Relaxed point defects in SiC (P3m1)

Each is one defect in a periodic cell, named by the atoms that it adds and removes. Nearby atoms may have rearranged, and its site needn't be the most stable one. Unless it was free, the lattice is the bulk crystal's, which may come from another functional.

Rh in place of one Si atom (C90RhSi89, charge -3, atomic moments summing to 0.9 μB), loosely relaxed in r2SCAN:
180
Lattice="9.2341 0 0 4.6171 7.997 0 0 0 25.182" pbc="T T T"
Si 0.016 0.013 0.012
Si 6.17 0.005 0
Si 7.718 2.673 0.002
Si 6.154 5.326 -0.002
C 1.647 2.746 1.774
C 7.596 2.785 1.821
C 4.658 7.844 1.837
C 3.086 -0.001 1.889
C 6.176 0.012 1.893
C 4.622 2.675 1.875
C 3.085 5.334 1.878
C 6.165 5.337 1.889
C 9.238 5.349 1.887
Si 3.074 1.785 2.5
Si 6.178 1.804 2.514
Rh 9.246 1.793 2.494
Si 10.776 4.447 2.498
Si 4.631 4.457 2.504
Si 7.694 4.455 2.51
Si 6.155 7.102 2.515
Si 9.25 7.124 2.508
Si 12.347 7.112 2.517
C 3.073 1.787 4.409
C 6.161 1.79 4.419
C 10.775 4.442 4.41
C 4.622 4.45 4.415
C 7.699 4.45 4.423
C 6.161 7.112 4.426
C 9.242 7.119 4.418
C 12.321 7.109 4.423
C 9.217 1.762 4.629
Si 3.072 0.007 5.024
Si 6.167 0.009 5.026
Si 4.614 2.669 5.021
Si 10.746 2.653 5.04
Si 6.16 5.336 5.032
Si 9.235 5.329 5.023
Si 12.31 5.331 5.024
Si 9.234 0.01 5.059
Si 7.707 2.662 5.054
C 3.076 0.003 6.931
C 6.155 0.003 6.932
C 4.611 2.669 6.931
C 6.15 5.33 6.938
C 9.232 5.333 6.931
C 12.31 5.329 6.933
C 1.547 2.674 6.954
C 7.672 2.68 6.967
C 4.615 7.971 6.971
Si 1.529 0.886 7.556
Si 4.612 0.889 7.552
Si 7.694 0.89 7.558
Si 3.073 3.554 7.563
Si 6.144 3.556 7.568
Si 9.226 3.551 7.556
Si 4.611 6.21 7.57
Si 7.688 6.219 7.552
Si 10.769 6.219 7.552
C 1.531 0.886 9.463
C 4.609 0.887 9.457
C 7.686 0.886 9.464
C 3.072 3.553 9.466
C 6.141 3.554 9.47
C 9.225 3.553 9.462
C 4.608 6.208 9.472
C 7.686 6.217 9.458
C 10.766 6.217 9.457
Si 3.073 0.001 10.076
Si 6.151 0.001 10.077
Si 4.61 2.667 10.084
Si 7.688 2.668 10.077
Si 10.768 2.667 10.077
Si 6.149 5.331 10.085
Si 9.229 5.332 10.076
Si 12.307 5.33 10.084
Si 13.846 7.995 10.077
C 3.078 0.009 11.967
C 6.155 0.009 11.967
C 9.233 0.008 11.968
C 4.615 2.674 11.972
C 7.694 2.675 11.968
C 10.772 2.675 11.968
C 6.157 5.34 11.972
C 9.233 5.341 11.967
C 12.309 5.34 11.972
Si 3.079 1.79 12.604
Si 6.158 1.79 12.603
Si 9.236 1.79 12.602
Si 4.619 4.456 12.605
Si 7.698 4.456 12.604
Si 10.774 4.456 12.604
Si 6.158 7.122 12.603
Si 9.236 7.122 12.603
Si 12.314 7.122 12.603
C 3.084 1.802 14.491
C 6.163 1.803 14.491
C 9.24 1.803 14.489
C 4.623 4.468 14.492
C 7.702 4.468 14.491
C 10.779 4.468 14.492
C 6.163 7.135 14.491
C 9.241 7.134 14.491
C 12.318 7.135 14.491
Si 3.082 0.021 15.125
Si 6.16 0.022 15.124
Si 9.238 0.022 15.123
Si 4.621 2.686 15.123
Si 7.7 2.687 15.123
Si 10.776 2.686 15.123
Si 6.16 5.353 15.124
Si 9.238 5.352 15.125
Si 12.316 5.353 15.124
C 3.08 0.014 17.001
C 6.158 0.014 17.001
C 9.236 0.015 16.998
C 4.619 2.679 16.999
C 7.698 2.679 16.999
C 10.774 2.679 16.999
C 6.158 5.345 17
C 9.236 5.345 17.001
C 12.313 5.345 17
Si 1.539 0.898 17.627
Si 4.616 0.897 17.628
Si 7.695 0.898 17.627
Si 3.076 3.562 17.625
Si 6.157 3.562 17.624
Si 9.234 3.563 17.627
Si 4.617 6.231 17.624
Si 7.695 6.229 17.627
Si 10.772 6.229 17.628
C 1.537 0.887 19.507
C 4.616 0.886 19.508
C 7.694 0.887 19.507
C 3.076 3.552 19.502
C 6.156 3.551 19.501
C 9.233 3.552 19.507
C 4.615 6.221 19.5
C 7.694 6.219 19.507
C 10.771 6.219 19.507
Si 3.076 1.771 20.138
Si 6.153 1.771 20.141
Si 9.23 1.771 20.142
Si 4.615 4.439 20.126
Si 7.69 4.438 20.138
Si 10.771 4.439 20.138
Si 6.152 7.102 20.139
Si 9.23 7.103 20.143
Si 12.309 7.103 20.14
C 3.075 1.762 22.024
C 6.151 1.76 22.028
C 9.229 1.763 22.031
C 4.614 4.431 21.999
C 7.687 4.429 22.023
C 10.769 4.43 22.023
C 6.151 7.092 22.024
C 9.228 7.092 22.034
C 12.306 7.095 22.027
Si 3.087 3.549 22.646
Si 1.541 0.875 22.661
Si 4.615 0.879 22.667
Si 7.692 0.877 22.67
Si 6.145 3.546 22.651
Si 9.231 3.55 22.658
Si 4.614 6.202 22.653
Si 7.689 6.207 22.666
Si 10.773 6.209 22.667
C 1.55 0.883 24.529
C 7.699 0.888 24.545
C 3.092 3.556 24.508
C 6.151 3.55 24.517
C 9.238 3.566 24.524
C 4.617 6.213 24.52
C 4.621 0.883 24.551
C 7.694 6.215 24.551
C 10.775 6.219 24.551
Si 3.077 0 25.179
Si 4.621 2.673 25.159
Si 10.77 2.666 25.152
Si 3.089 5.327 25.165
Si 9.237 5.328 25.179

Rh in place of one Si atom (C90RhSi89, charge -2, atomic moments summing to 0.7 μB), loosely relaxed in r2SCAN:
180
Lattice="9.2341 0 0 4.6171 7.997 0 0 0 25.182" pbc="T T T"
Si 0.018 0.016 0.01
Si 3.078 0.005 -0.001
Si 6.171 0.009 0.001
Si 7.717 2.678 0.001
Si 6.156 5.332 -0.001
Si 9.237 5.333 -0.001
C 1.649 2.747 1.779
C 7.595 2.787 1.821
C 4.66 7.844 1.835
C 3.088 0.002 1.888
C 6.177 0.013 1.891
C 4.623 2.676 1.874
C 3.085 5.336 1.877
C 6.165 5.338 1.887
C 9.239 5.351 1.886
Si 3.078 1.785 2.503
Si 6.177 1.804 2.515
Rh 9.246 1.793 2.482
Si 4.631 4.457 2.506
Si 7.694 4.458 2.511
Si 10.777 4.451 2.501
Si 6.159 7.102 2.516
Si 9.252 7.126 2.509
Si 12.346 7.113 2.518
C 3.076 1.786 4.41
C 6.162 1.79 4.418
C 4.624 4.45 4.414
C 10.776 4.443 4.41
C 7.701 4.451 4.421
C 6.163 7.112 4.425
C 9.245 7.119 4.417
C 12.322 7.11 4.422
C 9.221 1.765 4.615
Si 3.075 0.006 5.024
Si 6.168 0.009 5.026
Si 4.616 2.669 5.021
Si 10.75 2.655 5.038
Si 3.078 5.331 5.023
Si 6.162 5.335 5.03
Si 9.236 5.33 5.023
Si 9.237 0.01 5.055
Si 7.708 2.663 5.05
C 3.078 0.001 6.931
C 6.156 0.001 6.932
C 4.613 2.667 6.931
C 3.077 5.327 6.932
C 6.152 5.328 6.937
C 9.234 5.332 6.931
C 1.548 2.671 6.953
C 7.675 2.677 6.964
C 4.617 7.971 6.968
Si 4.614 0.888 7.548
Si 7.69 6.216 7.548
Si 10.771 6.217 7.548
Si 1.532 0.884 7.552
Si 7.695 0.887 7.554
Si 9.228 3.549 7.552
Si 3.075 3.552 7.558
Si 6.146 3.554 7.563
Si 4.613 6.209 7.564
C 1.533 0.883 9.462
C 4.611 0.885 9.457
C 7.688 0.883 9.462
C 3.074 3.55 9.465
C 6.143 3.551 9.468
C 9.228 3.55 9.461
C 4.61 6.207 9.469
C 7.687 6.214 9.456
C 10.768 6.215 9.457
Si 4.613 2.665 10.074
Si 7.69 2.665 10.068
Si 10.77 2.664 10.069
Si 3.076 5.327 10.075
Si 6.151 5.328 10.075
Si 9.231 5.33 10.068
Si 4.614 7.992 10.068
Si 7.692 7.995 10.068
Si 10.77 7.995 10.068
C 0.001 0.002 11.965
C 3.08 0.002 11.964
C 6.157 0.002 11.964
C 1.54 2.668 11.965
C 4.617 2.666 11.968
C 7.696 2.668 11.965
C 6.159 5.334 11.968
C 9.235 5.334 11.964
C 12.312 5.333 11.968
Si 3.081 1.781 12.591
Si 6.16 1.782 12.59
Si 9.238 1.782 12.589
Si 4.621 4.447 12.591
Si 7.7 4.448 12.59
Si 10.776 4.447 12.591
Si 6.16 7.114 12.59
Si 9.238 7.113 12.59
Si 12.316 7.113 12.59
C 3.086 1.786 14.485
C 6.166 1.786 14.485
C 9.243 1.786 14.484
C 4.626 4.452 14.485
C 7.705 4.452 14.485
C 10.781 4.451 14.485
C 6.165 7.118 14.485
C 9.243 7.117 14.485
C 12.321 7.118 14.485
Si 0.006 0.007 15.108
Si 3.084 0.007 15.109
Si 6.162 0.007 15.109
Si 1.544 2.672 15.109
Si 4.623 2.671 15.108
Si 7.702 2.672 15.108
Si 3.084 5.338 15.108
Si 6.162 5.338 15.108
Si 9.24 5.338 15.109
C 0.005 0.007 16.989
C 3.082 0.005 16.992
C 6.161 0.005 16.992
C 1.543 2.671 16.991
C 4.621 2.67 16.99
C 7.701 2.67 16.989
C 3.082 5.337 16.99
C 6.161 5.337 16.99
C 9.239 5.337 16.992
Si 1.54 0.891 17.623
Si 4.62 0.891 17.622
Si 7.698 0.891 17.622
Si 3.08 3.556 17.619
Si 6.159 3.556 17.618
Si 9.236 3.556 17.622
Si 4.619 6.224 17.618
Si 7.697 6.222 17.622
Si 10.775 6.223 17.622
C 1.539 0.889 19.5
C 4.618 0.887 19.5
C 7.696 0.889 19.499
C 3.077 3.553 19.494
C 6.158 3.552 19.493
C 9.234 3.554 19.5
C 4.617 6.223 19.492
C 7.695 6.22 19.499
C 10.773 6.221 19.5
Si 3.077 1.774 20.141
Si 6.154 1.774 20.142
Si 9.231 1.774 20.144
Si 4.616 4.442 20.128
Si 7.691 4.44 20.14
Si 10.772 4.441 20.141
Si 6.154 7.105 20.14
Si 9.231 7.105 20.146
Si 12.31 7.106 20.142
C 3.075 1.77 22.019
C 6.152 1.769 22.022
C 9.23 1.771 22.025
C 4.614 4.439 21.994
C 7.688 4.438 22.018
C 10.77 4.439 22.018
C 6.151 7.101 22.019
C 9.228 7.101 22.029
C 12.307 7.103 22.022
Si 3.087 3.556 22.649
Si 1.541 0.882 22.663
Si 4.616 0.887 22.67
Si 7.693 0.885 22.671
Si 6.145 3.553 22.653
Si 9.231 3.558 22.66
Si 4.614 6.209 22.655
Si 7.69 6.215 22.668
Si 10.774 6.217 22.67
C 1.551 0.888 24.527
C 4.622 0.888 24.547
C 7.701 0.893 24.542
C 3.091 3.56 24.507
C 6.151 3.555 24.515
C 9.239 3.57 24.522
C 4.617 6.216 24.517
C 7.695 6.22 24.546
C 10.776 6.224 24.548
Si 4.622 2.677 25.162
Si 10.771 2.67 25.153
Si 3.089 5.331 25.167

Rh in place of one Si atom (C90RhSi89, atomic moments summing to 0.6 μB), loosely relaxed in r2SCAN:
180
Lattice="9.2341 0 0 4.6171 7.997 0 0 0 25.182" pbc="T T T"
Si 3.076 0.006 0.002
Si 6.154 0.004 0.004
Si 9.232 0.006 0.002
Si 4.616 2.67 0.003
Si 7.694 2.671 0.003
Si 10.771 2.673 0.002
Si 6.155 5.337 0.001
Si 9.233 5.339 0.004
Si 12.31 5.338 0.003
C 3.08 0.006 1.889
C 6.157 0.005 1.89
C 9.235 0.005 1.889
C 4.619 2.671 1.89
C 7.696 2.671 1.89
C 10.775 2.672 1.89
C 6.158 5.336 1.889
C 9.236 5.338 1.891
C 12.314 5.338 1.89
Si 3.082 1.784 2.518
Si 6.16 1.784 2.519
Si 9.238 1.784 2.517
Si 4.621 4.45 2.518
Si 7.699 4.45 2.518
Si 10.777 4.451 2.519
Si 6.16 7.116 2.517
Si 9.238 7.116 2.519
Si 12.316 7.116 2.519
C 3.085 1.785 4.411
C 6.163 1.785 4.412
C 9.241 1.785 4.41
C 4.624 4.45 4.411
C 7.702 4.45 4.411
C 10.78 4.45 4.412
C 6.163 7.115 4.41
C 9.241 7.116 4.412
C 12.319 7.116 4.411
Si 0.004 0.004 5.031
Si 3.082 0.004 5.031
Si 6.16 0.004 5.032
Si 1.543 2.67 5.031
Si 4.621 2.67 5.032
Si 7.7 2.67 5.032
Si 3.082 5.336 5.032
Si 6.16 5.336 5.032
Si 9.238 5.336 5.032
C 0.002 0 6.918
C 3.08 0 6.918
C 6.158 0 6.918
C 1.541 2.666 6.918
C 4.619 2.666 6.919
C 7.697 2.666 6.919
C 3.08 5.331 6.919
C 6.158 5.331 6.919
C 9.236 5.331 6.919
Si 1.538 0.886 7.547
Si 4.616 0.886 7.548
Si 7.695 0.886 7.547
Si 3.077 3.551 7.549
Si 6.156 3.551 7.549
Si 9.234 3.551 7.548
Si 4.616 6.217 7.548
Si 7.694 6.217 7.548
Si 10.773 6.217 7.547
C 1.536 0.88 9.44
C 4.613 0.881 9.44
C 7.692 0.881 9.44
C 3.075 3.545 9.442
C 6.153 3.545 9.443
C 9.231 3.545 9.441
C 4.614 6.211 9.441
C 7.691 6.211 9.441
C 10.77 6.212 9.441
Si 1.539 2.659 10.063
Si 4.616 2.659 10.065
Si 7.695 2.66 10.065
Si 3.077 5.324 10.062
Si 6.156 5.324 10.063
Si 9.233 5.324 10.06
Si 4.617 7.991 10.061
Si 7.695 7.991 10.061
Si 10.773 7.993 10.059
C 3.082 5.323 11.948
C 6.159 5.321 11.949
C 9.236 5.322 11.945
C 4.62 7.99 11.949
C 7.7 7.99 11.948
C 10.777 7.995 11.942
C 1.542 2.659 11.951
C 4.621 2.659 11.953
C 7.699 2.659 11.953
Si 3.085 1.773 12.581
Si 6.162 1.773 12.585
Si 9.24 1.773 12.582
Si 4.622 4.438 12.585
Si 7.702 4.438 12.585
Si 10.778 4.439 12.578
Si 6.163 7.099 12.573
Si 9.247 7.101 12.569
Si 12.314 7.102 12.572
C 3.089 1.771 14.477
C 6.167 1.777 14.483
C 9.246 1.771 14.48
C 4.625 4.439 14.481
C 7.707 4.439 14.481
C 10.782 4.443 14.474
C 6.168 7.096 14.462
C 9.259 7.098 14.453
C 12.313 7.1 14.459
Si 1.549 2.659 15.097
Si 4.621 2.66 15.109
Si 7.706 2.66 15.11
Si 3.084 5.327 15.101
Si 6.164 5.324 15.103
Si 9.243 5.328 15.106
Si 4.624 7.978 15.067
Si 7.71 7.977 15.067
Si 10.78 7.991 15.094
C 7.786 7.909 16.918
C 13.774 7.921 16.935
C 4.62 2.664 17.002
C 7.704 2.665 17.002
C 10.772 2.775 16.992
C 3.078 5.329 16.993
C 6.162 5.315 16.993
C 9.242 5.325 16.995
C 10.777 7.99 16.989
Rh 1.541 0.872 17.636
Si 4.62 0.89 17.626
Si 7.692 0.897 17.635
Si 6.159 3.545 17.627
Si 3.094 3.561 17.646
Si 9.227 3.566 17.644
Si 4.625 6.187 17.627
Si 7.701 6.194 17.614
Si 10.77 6.213 17.625
C 4.607 0.898 19.515
C 7.691 0.897 19.52
C 3.08 3.571 19.528
C 6.152 3.559 19.518
C 9.223 3.573 19.529
C 4.618 6.227 19.514
C 7.687 6.229 19.508
C 10.77 6.227 19.514
C 1.522 0.937 19.66
Si 9.224 7.114 20.144
Si 12.308 7.114 20.147
Si 3.082 1.802 20.174
Si 6.146 1.779 20.151
Si 9.208 1.806 20.176
Si 4.615 4.451 20.157
Si 7.685 4.455 20.154
Si 10.765 4.451 20.154
Si 6.15 7.11 20.16
C 6.143 1.778 22.047
C 4.608 4.446 22.049
C 7.682 4.448 22.048
C 10.763 4.444 22.048
C 9.223 7.11 22.042
C 12.303 7.111 22.043
C 3.075 1.784 22.066
C 9.21 1.787 22.07
C 6.146 7.11 22.058
Si 1.528 0.899 22.672
Si 4.611 0.891 22.676
Si 7.683 0.893 22.677
Si 3.072 3.562 22.677
Si 6.149 3.558 22.672
Si 9.223 3.563 22.678
Si 4.609 6.225 22.673
Si 7.689 6.225 22.673
Si 10.766 6.224 22.668
C 1.534 0.893 24.562
C 4.614 0.89 24.562
C 7.688 0.89 24.564
C 3.074 3.56 24.563
C 6.152 3.557 24.559
C 9.229 3.561 24.564
C 4.612 6.223 24.56
C 7.692 6.223 24.56
C 10.768 6.223 24.557

Cr in place of one Si atom (C90CrSi89, charge -2, atomic moments summing to 2.7 μB), loosely relaxed in r2SCAN:
180
Lattice="9.2341 0 0 4.6171 7.997 0 0 0 25.182" pbc="T T T"
Si 1.537 2.662 0.002
Si 7.699 2.664 0.011
Si 6.151 5.323 0.003
Si 9.233 5.323 0.005
Si 4.62 7.995 0.013
Si 7.691 7.993 0.006
Si 10.778 7.995 0.006
C 1.623 2.718 1.833
C 7.614 2.733 1.846
C 6.164 0.002 1.896
C 4.62 2.666 1.885
C 3.08 5.332 1.886
C 6.163 5.334 1.89
C 9.235 5.335 1.892
C 4.633 7.887 1.85
C 7.698 7.994 1.893
Si 3.075 1.785 2.508
Si 6.17 1.794 2.512
Cr 9.244 1.785 2.491
Si 4.627 4.45 2.508
Si 7.693 4.436 2.51
Si 10.779 4.438 2.507
Si 6.146 7.108 2.512
Si 9.242 7.113 2.51
Si 12.337 7.109 2.512
C 3.084 1.785 4.414
C 6.165 1.787 4.418
C 4.625 4.45 4.415
C 10.781 4.448 4.414
C 7.701 4.451 4.419
C 6.163 7.112 4.42
C 9.243 7.116 4.416
C 12.323 7.114 4.419
C 9.237 1.779 4.542
Si 3.078 0.005 5.024
Si 6.165 0.007 5.024
Si 9.241 0.017 5.039
Si 4.62 2.668 5.024
Si 7.714 2.665 5.038
Si 10.761 2.661 5.034
Si 3.08 5.335 5.025
Si 6.163 5.336 5.029
Si 9.238 5.331 5.023
C 3.078 0.002 6.927
C 6.157 0.002 6.927
C 1.549 2.673 6.943
C 4.617 2.669 6.928
C 7.684 2.674 6.947
C 3.08 5.332 6.929
C 6.155 5.332 6.932
C 9.235 5.333 6.927
C 4.618 7.984 6.949
Si 1.534 0.889 7.549
Si 4.615 0.889 7.546
Si 9.231 3.551 7.548
Si 7.692 6.219 7.546
Si 10.772 6.219 7.546
Si 7.696 0.89 7.55
Si 3.078 3.555 7.554
Si 6.152 3.555 7.556
Si 4.615 6.216 7.557
C 1.534 0.886 9.455
C 4.612 0.887 9.45
C 7.689 0.886 9.455
C 3.076 3.553 9.457
C 6.147 3.554 9.459
C 9.229 3.553 9.454
C 4.611 6.214 9.459
C 7.689 6.218 9.451
C 10.769 6.218 9.451
Si 3.076 0.001 10.066
Si 6.154 0.001 10.067
Si 9.232 0 10.067
Si 4.615 2.667 10.071
Si 7.692 2.667 10.067
Si 10.772 2.667 10.067
Si 6.153 5.332 10.071
Si 9.232 5.333 10.066
Si 12.311 5.332 10.071
C 3.079 0.006 11.959
C 6.157 0.006 11.959
C 9.235 0.006 11.96
C 4.618 2.671 11.962
C 7.696 2.672 11.96
C 10.774 2.672 11.96
C 6.158 5.338 11.962
C 9.235 5.338 11.958
C 12.312 5.337 11.962
Si 3.081 1.786 12.59
Si 6.16 1.786 12.59
Si 9.238 1.786 12.589
Si 4.621 4.452 12.591
Si 7.699 4.452 12.59
Si 10.776 4.452 12.59
Si 6.16 7.118 12.59
Si 9.238 7.117 12.589
Si 12.316 7.118 12.59
C 3.085 1.791 14.483
C 6.164 1.791 14.483
C 9.241 1.791 14.481
C 4.624 4.457 14.483
C 7.703 4.457 14.482
C 10.78 4.457 14.483
C 6.163 7.124 14.482
C 9.241 7.123 14.482
C 12.319 7.123 14.482
Si 3.083 0.011 15.112
Si 6.16 0.011 15.112
Si 9.239 0.012 15.111
Si 4.621 2.676 15.111
Si 7.7 2.677 15.111
Si 10.777 2.677 15.111
Si 6.161 5.343 15.111
Si 9.239 5.342 15.112
Si 12.316 5.343 15.111
C 3.079 0.006 16.994
C 6.158 0.006 16.994
C 9.236 0.006 16.993
C 4.618 2.671 16.993
C 7.697 2.671 16.993
C 10.774 2.671 16.993
C 6.158 5.337 16.993
C 9.236 5.337 16.994
C 12.313 5.337 16.993
Si 1.538 0.89 17.626
Si 4.616 0.89 17.625
Si 7.694 0.891 17.626
Si 3.076 3.556 17.623
Si 6.156 3.555 17.622
Si 9.233 3.555 17.625
Si 4.616 6.223 17.623
Si 7.694 6.222 17.625
Si 10.772 6.222 17.625
C 1.535 0.884 19.507
C 4.613 0.883 19.507
C 7.692 0.884 19.507
C 3.073 3.549 19.503
C 6.154 3.548 19.502
C 9.23 3.549 19.507
C 4.613 6.217 19.503
C 7.692 6.215 19.506
C 10.769 6.215 19.507
Si 3.072 1.769 20.146
Si 6.15 1.769 20.145
Si 9.228 1.769 20.148
Si 4.611 4.435 20.135
Si 7.688 4.435 20.145
Si 10.767 4.435 20.145
Si 6.15 7.1 20.145
Si 9.227 7.1 20.148
Si 12.306 7.1 20.146
C 3.069 1.762 22.031
C 6.147 1.762 22.031
C 9.225 1.763 22.035
C 4.608 4.43 22.012
C 7.684 4.429 22.03
C 10.763 4.43 22.031
C 6.147 7.094 22.031
C 9.224 7.094 22.038
C 12.302 7.095 22.031
Si 1.534 0.876 22.672
Si 4.611 0.879 22.673
Si 7.688 0.877 22.675
Si 3.078 3.547 22.659
Si 6.143 3.545 22.661
Si 9.227 3.546 22.671
Si 4.609 6.203 22.661
Si 7.686 6.207 22.673
Si 10.769 6.209 22.673
C 1.54 0.879 24.545
C 7.692 0.881 24.548
C 3.08 3.549 24.526
C 6.146 3.547 24.529
C 9.231 3.553 24.543
C 4.612 6.207 24.53
C 4.614 0.88 24.555
C 7.69 6.212 24.554
C 10.77 6.213 24.555
Si 4.616 2.667 25.175
Si 3.082 5.323 25.178

Cr in place of one Si atom (C90CrSi89, charge -4, atomic moments summing to 2.8 μB), loosely relaxed in r2SCAN:
180
Lattice="9.2341 0 0 4.6171 7.997 0 0 0 25.182" pbc="T T T"
Si 1.538 2.653 0.001
Si 7.699 2.658 0.013
Si 6.151 5.315 0.001
Si 9.233 5.314 0.001
Si 4.623 7.983 0.013
Si 7.69 7.986 0.001
Si 10.781 7.988 0.001
C 1.633 2.718 1.825
C 7.602 2.744 1.845
C 4.641 7.861 1.843
C 4.619 2.661 1.883
C 3.078 5.327 1.883
C 6.167 5.331 1.89
C 9.236 5.333 1.888
C 7.701 7.989 1.889
C 10.783 7.996 1.893
Si 3.07 1.782 2.499
Si 6.172 1.797 2.505
Cr 9.241 1.776 2.479
Si 4.629 4.448 2.501
Si 7.695 4.427 2.506
Si 10.777 4.428 2.498
Si 6.144 7.107 2.506
Si 9.244 7.11 2.506
Si 12.343 7.103 2.504
C 3.083 1.785 4.409
C 6.164 1.788 4.414
C 4.625 4.449 4.411
C 10.781 4.447 4.409
C 7.7 4.452 4.417
C 6.163 7.112 4.418
C 9.244 7.116 4.413
C 12.324 7.113 4.414
C 9.233 1.781 4.547
Si 3.077 0.006 5.02
Si 6.168 0.007 5.021
Si 9.241 0.021 5.036
Si 4.62 2.668 5.021
Si 7.715 2.666 5.037
Si 10.756 2.659 5.029
Si 3.08 5.335 5.022
Si 6.163 5.337 5.027
Si 9.238 5.329 5.02
C 3.08 0.003 6.923
C 6.157 0.003 6.923
C 1.55 2.674 6.94
C 4.617 2.67 6.924
C 7.681 2.677 6.947
C 3.08 5.332 6.925
C 6.154 5.332 6.929
C 9.236 5.334 6.923
C 4.618 7.983 6.947
Si 4.615 0.889 7.549
Si 7.692 6.218 7.549
Si 10.773 6.218 7.549
Si 1.534 0.888 7.551
Si 7.696 0.889 7.552
Si 3.077 3.554 7.557
Si 6.151 3.554 7.56
Si 9.231 3.55 7.551
Si 4.615 6.216 7.561
C 4.612 0.881 9.449
C 7.689 6.211 9.448
C 10.769 6.211 9.449
C 1.535 0.88 9.452
C 7.69 0.88 9.453
C 3.075 3.547 9.456
C 6.147 3.548 9.458
C 9.229 3.546 9.452
C 4.612 6.208 9.458
Si 1.537 2.662 10.075
Si 4.615 2.663 10.079
Si 7.692 2.662 10.076
Si 3.077 5.327 10.08
Si 6.153 5.327 10.08
Si 9.232 5.327 10.075
Si 4.615 7.992 10.076
Si 7.693 7.993 10.075
Si 10.772 7.994 10.075
C 3.081 0.011 11.96
C 6.158 0.01 11.96
C 9.237 0.01 11.962
C 4.619 2.675 11.963
C 7.698 2.676 11.961
C 10.776 2.677 11.961
C 6.16 5.342 11.964
C 9.237 5.343 11.96
C 12.313 5.342 11.963
Si 3.082 1.795 12.602
Si 6.161 1.795 12.601
Si 9.239 1.795 12.6
Si 4.622 4.461 12.602
Si 7.701 4.461 12.601
Si 10.777 4.461 12.603
Si 6.161 7.127 12.601
Si 9.239 7.127 12.602
Si 12.316 7.127 12.601
C 3.085 1.822 14.486
C 6.164 1.822 14.485
C 9.241 1.822 14.485
C 4.624 4.488 14.486
C 7.703 4.487 14.486
C 10.78 4.487 14.487
C 6.163 7.153 14.486
C 9.241 7.154 14.487
C 12.319 7.154 14.486
Si 3.082 0.036 15.125
Si 6.161 0.037 15.125
Si 9.239 0.037 15.124
Si 4.622 2.702 15.124
Si 7.7 2.702 15.124
Si 10.777 2.702 15.124
Si 6.161 5.368 15.124
Si 9.238 5.368 15.125
Si 12.317 5.368 15.124
C 3.078 0.014 17
C 6.156 0.014 17
C 9.234 0.015 16.999
C 4.616 2.679 16.999
C 7.695 2.679 16.999
C 10.772 2.679 16.999
C 6.156 5.345 16.999
C 9.234 5.345 17.001
C 12.311 5.345 16.999
Si 1.536 0.897 17.625
Si 4.615 0.896 17.625
Si 7.693 0.897 17.625
Si 3.075 3.562 17.622
Si 6.154 3.561 17.622
Si 9.231 3.562 17.625
Si 4.614 6.229 17.622
Si 7.692 6.228 17.624
Si 10.77 6.228 17.625
C 1.534 0.88 19.51
C 4.613 0.879 19.51
C 7.691 0.879 19.51
C 3.072 3.544 19.506
C 6.153 3.544 19.505
C 9.23 3.545 19.51
C 4.612 6.212 19.505
C 7.691 6.211 19.51
C 10.768 6.211 19.51
Si 3.072 1.762 20.134
Si 6.149 1.762 20.134
Si 9.227 1.762 20.137
Si 4.611 4.428 20.124
Si 7.688 4.428 20.133
Si 10.767 4.429 20.135
Si 6.149 7.093 20.133
Si 9.227 7.094 20.138
Si 12.305 7.093 20.135
C 3.069 1.743 22.03
C 6.146 1.743 22.03
C 9.225 1.745 22.035
C 4.608 4.41 22.009
C 7.684 4.411 22.029
C 10.763 4.411 22.03
C 6.147 7.075 22.028
C 9.223 7.075 22.037
C 12.302 7.076 22.03
Si 1.534 0.859 22.664
Si 4.611 0.862 22.664
Si 7.688 0.86 22.667
Si 3.078 3.53 22.65
Si 6.143 3.529 22.652
Si 9.226 3.529 22.664
Si 4.61 6.185 22.652
Si 7.685 6.19 22.665
Si 10.768 6.192 22.664
C 1.54 0.87 24.541
C 7.694 0.873 24.547
C 3.081 3.54 24.522
C 6.146 3.538 24.526
C 9.232 3.544 24.541
C 4.612 6.196 24.524
C 4.615 0.871 24.553
C 7.691 6.203 24.553
C 10.77 6.204 24.553
Si 4.616 2.659 25.17
Si 3.083 5.314 25.172
